Relaxed structures from a DFT study of the Ga vacancy at the threading mixed (a+c) dislocation in GaN (P63mc)

They can include metastable forms and reference structures, such as a clean host or a free molecule. Learned potentials proposed many of the starting structures, and made any amorphous part.

The defect in the dipole's cell (Ga335N336, charge +2, net moment 3 μB), relaxed in r2SCAN:
671
Lattice="19.2073 -19.3712 2.4399 18.9034 19.3712 -3.2153 0 0 10.3674" pbc="T T T"
N 24.873 9.225 -1.855
N 16.96 11.986 -1.864
N 23.345 11.991 -1.777
N 15.479 14.832 -1.819
N 21.729 9.21 -1.748
N 20.176 11.98 -1.749
N 18.726 14.765 -1.665
N 21.921 14.761 -1.637
Ga 28.13 7.413 -1.455
Ga 13.68 10.156 -1.548
N 17.444 17.571 -1.467
Ga 15.307 7.288 -1.371
N 20.62 17.536 -1.448
Ga 16.902 10.112 -1.267
Ga 26.472 10.155 -1.341
Ga 15.342 12.937 -1.319
Ga 23.314 10.158 -1.152
Ga 24.941 12.914 -1.174
Ga 18.568 7.348 -1.12
Ga 24.957 7.425 -1.138
Ga 20.126 10.131 -1.132
Ga 18.576 12.896 -1.127
Ga 21.776 12.907 -1.082
Ga 26.761 4.739 -1.021
Ga 21.786 7.387 -1.05
Ga 17.151 15.696 -1.014
Ga 20.379 4.614 -0.881
Ga 23.584 4.65 -0.887
Ga 20.354 15.672 -0.947
Ga 35.297 0.998 -0.683
Ga 28.657 2.101 -0.709
Ga 19.072 18.454 -0.74
Ga 32.165 1.289 -0.614
Ga 19.163 1.825 -0.6
Ga 22.329 1.868 -0.593
Ga 25.499 1.917 -0.629
N 32.293 4.856 -0.643
Ga 30.334 -0.549 -0.508
Ga 21.073 -0.925 -0.278
Ga 24.235 -0.888 -0.293
Ga 27.38 -0.806 -0.31
Ga 33.91 3.832 -0.256
N 7.057 4.638 -0.294
Ga 12.859 0.547 -0.128
N 10.34 4.571 -0.116
N 8.85 7.389 -0.07
Ga 26.22 -3.638 0.035
Ga 9.871 0.848 0.024
Ga 3.544 0.925 0.028
Ga 6.713 0.918 0.027
N 31.312 -4.402 0.126
N 10.519 10.197 0.098
Ga 5.411 3.698 0.242
N 12.116 7.316 0.222
Ga 16.803 -3.791 0.308
Ga 29.491 -3.575 0.253
Ga 8.632 3.668 0.322
N 13.706 4.405 0.412
Ga 7.191 6.467 0.44
N 13.724 10.168 0.425
N 28.02 7.426 0.492
Ga 11.914 3.579 0.552
Ga 10.418 6.413 0.636
N 15.337 7.273 0.603
N 26.422 10.174 0.602
N 15.376 12.957 0.648
Ga 31.275 -6.305 0.728
N 12.206 -4.755 0.721
N 16.924 10.113 0.699
Ga 15.403 -6.575 0.814
N 18.584 7.324 0.844
N 24.933 7.408 0.811
N 20.128 10.129 0.825
N 23.295 10.161 0.798
N 18.576 12.911 0.833
N 24.9 12.944 0.775
N 10.646 -7.428 0.889
N 26.677 4.691 0.924
N 21.788 7.37 0.905
Ga 12.079 9.199 0.867
N 21.755 12.925 0.872
N 17.13 15.721 0.947
N 33.482 -1.672 0.981
N 17.154 4.501 0.952
Ga 13.673 6.288 1.023
Ga 29.652 6.652 0.987
N 20.321 15.701 1.01
N 20.398 4.579 1.08
N 23.572 4.622 1.068
N 29.964 4.603 1.08
Ga 28.032 9.272 1.088
Ga 13.696 12.044 1.073
Ga 13.855 -4.041 1.169
Ga 33.125 -3.554 1.234
N 28.642 1.967 1.237
Ga 15.281 9.168 1.196
N 19.031 18.491 1.214
N 7.56 -7.396 1.254
Ga 12.28 -6.571 1.327
N 9.226 -4.658 1.27
N 35.321 1.036 1.275
N 32.188 1.324 1.332
N 25.523 1.882 1.336
N 30.291 -0.585 1.434
N 16.025 1.631 1.367
N 19.188 1.78 1.359
N 22.357 1.835 1.364
Ga 16.966 6.4 1.423
Ga 26.531 6.535 1.417
Ga 18.519 9.196 1.419
Ga 24.89 9.251 1.383
Ga 16.937 11.974 1.352
Ga 15.452 14.787 1.392
Ga 10.707 -9.226 1.516
N 6.16 -4.609 1.499
Ga 21.727 9.226 1.481
Ga 20.16 11.975 1.477
Ga 23.342 11.994 1.456
N 11.201 -1.979 1.566
N 27.38 -0.875 1.645
Ga 15.644 3.502 1.62
Ga 28.104 3.703 1.627
Ga 20.209 6.451 1.578
Ga 23.393 6.483 1.571
Ga 18.7 14.742 1.556
Ga 21.898 14.747 1.592
N 8.052 -1.845 1.68
N 14.767 -1.364 1.705
N 17.915 -1.055 1.729
N 21.095 -0.964 1.679
N 24.258 -0.923 1.662
Ga 35.135 -0.854 1.71
N 33.998 3.895 1.678
Ga 9.164 -6.497 1.788
Ga 10.829 -3.818 1.846
N 4.888 -1.831 1.75
N 12.837 0.572 1.802
Ga 18.841 3.653 1.771
Ga 22.027 3.699 1.81
Ga 25.156 3.736 1.765
Ga 17.42 17.53 1.757
Ga 20.59 17.513 1.779
Ga 32.126 -0.607 1.864
N 19.877 -3.75 2.018
N 23.038 -3.713 1.951
N 26.245 -3.685 1.998
N 3.574 0.945 1.983
N 6.744 0.943 1.982
N 9.89 0.884 1.977
Ga 30.315 1.329 2.003
Ga 33.817 2.016 2.047
N 30.703 4.23 2.043
N 19.834 -14.725 2.144
N 23.032 -14.728 2.096
Ga 7.758 -3.703 2.134
Ga 17.688 0.829 2.12
Ga 20.824 0.909 2.104
Ga 23.982 0.946 2.09
Ga 27.144 0.979 2.062
N 21.598 -11.986 2.236
N 24.807 -11.975 2.234
N 23.255 -9.231 2.243
N 21.618 -6.49 2.177
N 24.813 -6.467 2.168
N 16.773 -3.876 2.246
N 29.512 -3.583 2.203
N 5.442 3.721 2.2
N 16.65 -14.666 2.302
N 20.074 -9.251 2.328
N 26.478 -9.207 2.313
N 28.055 -6.412 2.326
Ga 4.623 -3.69 2.251
Ga 14.66 0.581 2.255
N 8.668 3.699 2.285
N 18.429 -11.973 2.373
N 18.467 -6.537 2.353
Ga 19.568 -1.885 2.447
Ga 22.726 -1.845 2.401
Ga 25.882 -1.813 2.405
Ga 29.047 -1.704 2.378
Ga 12.884 -1.399 2.405
Ga 9.695 -1 2.381
Ga 6.506 -0.926 2.442
N 7.217 6.486 2.401
Ga 19.577 -18.442 2.485
Ga 16.404 -2.028 2.532
Ga 3.333 -0.921 2.472
N 11.948 3.591 2.515
N 16.914 -9.254 2.58
Ga 32.553 4.747 2.604
N 10.457 6.426 2.604
Ga 21.424 -15.681 2.685
N 15.267 -11.93 2.67
N 31.34 -6.307 2.706
Ga 21.495 -4.628 2.687
Ga 24.669 -4.596 2.673
Ga 11.556 1.695 2.706
Ga 2.02 1.849 2.699
Ga 8.368 1.821 2.715
Ga 5.191 1.853 2.692
Ga 18.238 -15.668 2.769
Ga 23.194 -12.911 2.825
Ga 23.231 -7.38 2.833
N 15.335 -6.548 2.752
Ga 18.392 -4.685 2.848
Ga 27.926 -4.517 2.806
N 12.116 9.189 2.84
Ga 20.021 -12.923 2.891
Ga 21.679 -10.16 2.91
Ga 24.86 -10.132 2.897
Ga 20.082 -7.416 2.93
Ga 26.437 -7.339 2.898
Ga 7.075 4.614 2.927
N 29.507 6.642 2.909
Ga 28.076 -10.12 3.031
N 13.771 -9.22 2.984
N 13.724 -3.775 2.99
N 13.739 6.294 3.002
N 27.961 9.278 3.033
N 13.718 12.055 3.047
Ga 16.875 -12.891 3.085
Ga 18.53 -10.169 3.074
Ga 29.677 -7.285 3.141
Ga 10.343 4.532 3.095
Ga 8.837 7.375 3.146
N 12.148 -11.855 3.191
Ga 16.963 -7.441 3.209
N 33.112 -3.545 3.19
N 15.312 9.164 3.168
N 12.209 -6.511 3.268
Ga 15.324 -4.713 3.315
N 24.86 9.234 3.33
Ga 10.484 10.185 3.31
N 16.959 11.985 3.319
Ga 15.391 -10.149 3.398
Ga 31.362 -4.444 3.359
N 16.991 6.376 3.389
N 26.471 6.489 3.364
Ga 12.076 7.295 3.432
N 18.534 9.189 3.38
N 21.721 9.212 3.435
N 20.174 11.981 3.435
N 23.34 11.996 3.406
N 15.481 14.826 3.363
Ga 13.747 -12.848 3.468
N 10.628 -9.187 3.456
N 28.095 3.743 3.513
N 20.198 6.424 3.536
N 23.357 6.447 3.522
N 18.726 14.763 3.519
N 21.92 14.762 3.547
N 15.556 3.52 3.552
Ga 13.679 10.156 3.635
Ga 13.841 -7.429 3.653
N 9.102 -6.45 3.73
N 35.092 -0.821 3.662
N 18.791 3.622 3.729
N 25.098 3.688 3.715
Ga 13.77 4.426 3.654
Ga 29.5 4.948 3.703
N 20.621 17.534 3.735
N 17.445 17.564 3.716
N 10.738 -3.729 3.787
N 32.064 -0.586 3.801
N 21.974 3.657 3.765
Ga 15.304 7.288 3.813
Ga 28.013 7.532 3.784
Ga 26.442 10.192 3.848
Ga 12.265 -10.074 3.865
Ga 16.899 10.112 3.917
Ga 15.342 12.935 3.865
Ga 12.355 -4.717 3.965
N 23.93 0.898 4.045
N 27.118 0.979 4.018
N 30.325 1.454 3.958
N 33.84 2.08 3.986
Ga 24.916 7.435 4.047
Ga 23.301 10.164 4.033
Ga 24.932 12.928 4.012
Ga 10.705 -7.396 4.134
N 7.697 -3.653 4.081
N 17.635 0.793 4.069
N 20.772 0.863 4.058
Ga 18.561 7.349 4.064
Ga 21.769 7.391 4.135
Ga 20.12 10.133 4.052
Ga 18.574 12.895 4.057
Ga 21.772 12.909 4.102
N 4.577 -3.653 4.202
Ga 33.457 -1.749 4.201
N 14.624 0.556 4.188
Ga 17.105 4.558 4.165
Ga 26.604 4.727 4.22
Ga 17.151 15.693 4.171
Ga 20.353 15.672 4.237
N 28.981 -1.747 4.325
N 12.83 -1.322 4.341
N 9.645 -0.948 4.342
Ga 20.357 4.614 4.305
Ga 23.522 4.651 4.311
N 19.603 -18.416 4.442
N 19.516 -1.936 4.401
N 22.677 -1.892 4.355
N 25.843 -1.851 4.36
N 3.287 -0.883 4.426
N 6.455 -0.882 4.398
Ga 19.072 18.451 4.444
Ga 7.579 -7.384 4.491
Ga 9.248 -4.678 4.512
N 16.399 -2.105 4.482
Ga 35.334 0.967 4.505
Ga 32.242 1.22 4.542
Ga 28.608 2.095 4.512
N 21.45 -15.657 4.639
N 21.447 -4.664 4.639
N 24.646 -4.623 4.633
Ga 15.999 1.716 4.588
Ga 19.158 1.824 4.583
N 5.155 1.891 4.647
Ga 22.319 1.864 4.591
Ga 25.476 1.905 4.56
N 32.464 4.73 4.553
N 18.267 -15.635 4.719
Ga 6.147 -4.62 4.733
Ga 30.327 -0.51 4.712
N 11.499 1.782 4.669
N 1.981 1.887 4.653
N 8.336 1.865 4.673
N 20.021 -12.902 4.841
N 23.208 -12.893 4.779
N 23.214 -7.391 4.788
N 18.316 -4.736 4.793
N 27.923 -4.552 4.776
Ga 11.149 -2.059 4.796
N 21.668 -10.154 4.86
N 24.87 -10.127 4.854
N 20.039 -7.431 4.877
N 26.444 -7.349 4.862
Ga 8.015 -1.875 4.906
Ga 14.748 -1.273 4.943
Ga 21.07 -0.928 4.907
Ga 24.229 -0.896 4.893
Ga 27.367 -0.82 4.886
Ga 34.125 3.785 4.896
N 7.062 4.638 4.889
N 16.862 -12.852 5.029
N 18.498 -10.161 5.019
N 28.102 -10.119 4.997
Ga 4.854 -1.851 4.978
Ga 17.898 -0.992 4.952
N 29.713 -7.299 5.114
Ga 12.858 0.547 5.056
N 10.341 4.571 5.067
N 8.852 7.39 5.114
Ga 18.064 -17.503 5.188
N 16.894 -7.462 5.152
Ga 23.014 -3.684 5.179
Ga 26.216 -3.643 5.222
Ga 9.872 0.847 5.208
Ga 3.55 0.921 5.212
Ga 6.716 0.917 5.211
Ga 23.07 -14.752 5.322
N 15.338 -10.143 5.339
N 15.204 -4.793 5.253
N 31.312 -4.406 5.306
Ga 19.868 -3.712 5.251
N 10.52 10.2 5.282
Ga 19.899 -14.757 5.371
N 13.699 -12.786 5.43
Ga 21.62 -6.468 5.409
Ga 24.797 -6.441 5.395
Ga 29.498 -3.574 5.44
Ga 5.419 3.698 5.426
N 12.116 7.317 5.406
Ga 16.771 -14.7 5.511
Ga 21.633 -11.996 5.467
Ga 24.818 -11.982 5.459
Ga 23.263 -9.222 5.472
Ga 26.465 -9.2 5.534
Ga 28.021 -6.39 5.545
Ga 16.804 -3.79 5.492
Ga 8.635 3.668 5.506
Ga 18.491 -11.992 5.608
Ga 20.105 -9.244 5.564
N 13.762 -7.452 5.592
Ga 18.495 -6.51 5.594
N 13.703 4.406 5.594
N 29.572 4.852 5.57
Ga 7.194 6.468 5.624
N 13.724 10.17 5.609
Ga 11.914 3.58 5.736
Ga 31.199 3.99 5.744
N 28.017 7.484 5.716
N 12.191 -10.089 5.802
Ga 16.974 -9.264 5.819
Ga 10.419 6.413 5.82
N 15.336 7.274 5.787
N 26.419 10.19 5.793
N 15.377 12.957 5.833
Ga 15.37 -11.963 5.901
Ga 31.275 -6.306 5.912
N 12.207 -4.746 5.905
N 16.924 10.113 5.883
Ga 15.402 -6.571 5.997
N 18.584 7.324 6.028
N 24.923 7.416 5.991
N 20.127 10.13 6.009
N 23.293 10.165 5.983
N 18.575 12.913 6.017
N 24.898 12.951 5.961
N 10.64 -7.407 6.073
N 17.154 4.501 6.136
N 21.786 7.371 6.091
Ga 12.08 9.201 6.051
N 21.754 12.927 6.056
N 17.129 15.726 6.133
Ga 13.848 -9.24 6.23
N 33.477 -1.684 6.159
N 26.678 4.69 6.159
Ga 13.673 6.288 6.207
Ga 29.658 6.644 6.17
N 20.32 15.705 6.194
N 20.397 4.58 6.266
N 23.572 4.622 6.263
Ga 28.033 9.301 6.297
Ga 13.697 12.046 6.257
Ga 12.272 -11.862 6.446
N 7.548 -7.371 6.435
Ga 13.857 -4.033 6.354
Ga 33.129 -3.559 6.42
Ga 15.281 9.169 6.38
N 19.03 18.497 6.398
Ga 12.279 -6.562 6.511
N 9.224 -4.649 6.454
N 35.347 1.02 6.461
N 32.266 1.264 6.462
N 19.187 1.78 6.543
N 22.356 1.835 6.547
N 25.519 1.882 6.512
N 28.663 2.073 6.457
Ga 16.937 11.974 6.537
N 30.289 -0.526 6.627
N 16.025 1.63 6.551
Ga 16.966 6.4 6.607
Ga 26.529 6.55 6.594
Ga 18.519 9.196 6.603
Ga 24.889 9.256 6.567
Ga 23.34 11.996 6.64
Ga 15.454 14.788 6.577
Ga 10.687 -9.202 6.698
N 6.156 -4.6 6.682
N 11.2 -1.976 6.75
Ga 21.727 9.226 6.666
Ga 20.159 11.977 6.661
Ga 18.699 14.745 6.74
N 24.256 -0.921 6.846
N 27.382 -0.84 6.833
Ga 15.648 3.5 6.807
Ga 28.321 3.909 6.818
N 34.153 3.855 6.82
Ga 20.21 6.451 6.763
Ga 23.395 6.483 6.76
Ga 21.897 14.75 6.776
N 4.887 -1.828 6.934
N 8.052 -1.841 6.864
N 14.766 -1.365 6.888
N 17.915 -1.056 6.913
N 21.095 -0.964 6.863
Ga 35.133 -0.861 6.894
Ga 17.419 17.541 6.941
Ga 9.158 -6.485 6.973
Ga 10.828 -3.813 7.031
N 12.837 0.573 6.985
Ga 18.843 3.652 6.957
Ga 22.033 3.699 6.997
Ga 25.186 3.737 6.952
Ga 20.588 17.517 6.962
N 18.031 -17.459 7.141
N 23.038 -3.712 7.135
Ga 32.117 -0.616 7.06
N 19.878 -3.75 7.202
N 26.247 -3.671 7.183
N 3.579 0.945 7.167
N 6.746 0.944 7.166
N 9.891 0.886 7.161
Ga 27.179 1.039 7.228
Ga 30.415 1.492 7.233
Ga 33.835 2.012 7.239
N 19.869 -14.723 7.32
N 23.045 -14.727 7.277
Ga 7.756 -3.698 7.318
Ga 17.689 0.829 7.304
Ga 20.826 0.91 7.287
Ga 23.989 0.95 7.273
N 21.609 -11.983 7.418
N 24.812 -11.973 7.417
N 23.259 -9.228 7.426
N 21.62 -6.489 7.361
N 24.815 -6.461 7.353
N 16.773 -3.876 7.429
Ga 4.62 -3.685 7.435
N 29.515 -3.563 7.383
Ga 14.66 0.581 7.439
N 5.449 3.721 7.384
N 16.745 -14.653 7.451
N 20.08 -9.248 7.511
N 26.48 -9.203 7.496
N 18.469 -6.537 7.537
N 28.057 -6.404 7.51
Ga 29.052 -1.672 7.548
N 31.206 3.605 7.533
N 8.671 3.7 7.469
N 18.449 -11.969 7.553
Ga 19.568 -1.885 7.63
Ga 22.727 -1.843 7.584
Ga 25.89 -1.793 7.587
Ga 12.882 -1.396 7.588
Ga 9.694 -0.997 7.565
Ga 6.505 -0.924 7.626
N 7.22 6.486 7.585
Ga 19.592 -18.451 7.67
Ga 16.404 -2.028 7.716
Ga 3.332 -0.92 7.656
N 11.95 3.591 7.699
N 15.306 -11.941 7.842
N 16.921 -9.256 7.762
N 10.459 6.427 7.788
Ga 18.299 -15.673 7.948
Ga 21.446 -15.683 7.868
N 15.339 -6.548 7.936
N 31.341 -6.303 7.89
Ga 21.496 -4.627 7.871
Ga 24.673 -4.589 7.856
Ga 11.557 1.696 7.89
Ga 2.025 1.849 7.883
Ga 8.369 1.822 7.899
Ga 5.193 1.854 7.876
Ga 32.756 4.702 7.853
Ga 23.202 -12.91 8.008
Ga 23.234 -7.376 8.017
Ga 18.393 -4.685 8.032
Ga 27.931 -4.504 7.988
N 12.117 9.19 8.024
Ga 20.038 -12.922 8.074
Ga 21.684 -10.158 8.093
Ga 24.864 -10.13 8.08
Ga 20.085 -7.414 8.113
Ga 26.439 -7.334 8.081
Ga 7.078 4.615 8.111
N 29.649 6.447 8.107
Ga 28.077 -10.118 8.215
N 13.784 -9.221 8.168
N 13.727 -3.775 8.176
N 13.742 6.293 8.186
N 28.003 9.216 8.235
N 13.719 12.056 8.231
Ga 16.915 -12.891 8.275
Ga 18.539 -10.167 8.257
Ga 29.677 -7.281 8.324
Ga 10.345 4.532 8.279
Ga 8.839 7.376 8.33
N 12.191 -11.864 8.371
Ga 16.966 -7.442 8.392
N 33.117 -3.545 8.376
N 15.314 9.164 8.352
N 12.215 -6.511 8.452
Ga 15.326 -4.714 8.498
Ga 31.369 -4.439 8.546
N 26.508 6.49 8.53
Ga 10.486 10.185 8.493
Ga 13.806 -12.822 8.645
Ga 15.404 -10.15 8.581
N 10.639 -9.188 8.638
N 16.997 6.376 8.574
Ga 12.078 7.295 8.616
N 18.538 9.189 8.565
N 15.563 3.521 8.738
N 20.21 6.425 8.721
N 23.384 6.448 8.71
Ga 13.846 -7.43 8.836
N 35.094 -0.808 8.847
N 28.44 3.897 8.836
Ga 13.775 4.426 8.839
Ga 30.237 4.659 8.821
N 9.106 -6.45 8.916
N 18.805 3.625 8.915
N 25.202 3.704 8.9
Ga 12.278 -10.08 9.043
N 10.74 -3.729 8.971
N 32.086 -0.578 8.997
N 22.013 3.664 8.953
Ga 12.357 -4.717 9.149
N 20.779 0.868 9.241
N 23.945 0.912 9.23
N 27.134 1.015 9.185
N 30.294 1.324 9.163
N 33.784 2.103 9.189
Ga 10.712 -7.397 9.316
N 7.698 -3.652 9.265
N 17.638 0.795 9.254
Ga 17.115 4.558 9.349
N 4.576 -3.65 9.387
Ga 33.468 -1.739 9.385
N 14.625 0.556 9.372
N 22.682 -1.885 9.539
N 25.849 -1.837 9.542
N 28.972 -1.774 9.505
N 12.83 -1.321 9.525
N 9.645 -0.947 9.526
N 19.615 -18.422 9.626
N 19.518 -1.933 9.585
N 3.286 -0.88 9.61
N 6.455 -0.88 9.582
Ga 7.577 -7.374 9.679
Ga 9.25 -4.677 9.697
N 16.399 -2.105 9.666
N 21.469 -15.659 9.823
N 21.449 -4.661 9.823
N 24.648 -4.617 9.815
Ga 16.002 1.716 9.773
N 1.972 1.889 9.837
N 5.151 1.891 9.831
N 18.32 -15.642 9.9
Ga 6.145 -4.615 9.918
N 11.499 1.783 9.853
N 8.335 1.865 9.857
N 20.036 -12.902 10.025
N 23.215 -12.892 9.963
N 21.672 -10.152 10.044
N 24.871 -10.126 10.038
N 23.216 -7.388 9.971
N 26.444 -7.349 10.045
N 18.317 -4.735 9.976
N 27.921 -4.556 9.959
Ga 11.15 -2.058 9.98
N 20.042 -7.428 10.061
Ga 8.015 -1.874 10.09
Ga 14.748 -1.274 10.128
Ga 17.899 -0.992 10.135
N 16.895 -12.861 10.218
N 18.506 -10.159 10.202
N 28.104 -10.119 10.181
Ga 4.853 -1.848 10.162
N 16.897 -7.462 10.335
N 29.714 -7.298 10.298
Ga 18.076 -17.506 10.37
N 15.205 -4.797 10.436
Ga 19.869 -3.71 10.435
Ga 23.017 -3.68 10.362
Ga 23.079 -14.752 10.508
N 15.352 -10.149 10.521
Ga 19.924 -14.757 10.56
N 13.767 -12.825 10.567
Ga 24.821 -11.981 10.643
Ga 21.622 -6.465 10.593
Ga 24.799 -6.437 10.578
Ga 16.836 -14.71 10.72
Ga 21.641 -11.994 10.652
Ga 20.11 -9.241 10.748
Ga 23.266 -9.22 10.656
Ga 26.466 -9.2 10.718
Ga 28.02 -6.392 10.728
Ga 18.508 -11.988 10.795
N 13.765 -7.462 10.776
Ga 18.497 -6.509 10.777
N 12.21 -10.121 10.982
Ga 16.981 -9.263 11.004
Ga 15.393 -11.969 11.09
Ga 13.855 -9.252 11.411
Ga 12.321 -11.909 11.601
N 18.01 -17.453 12.324
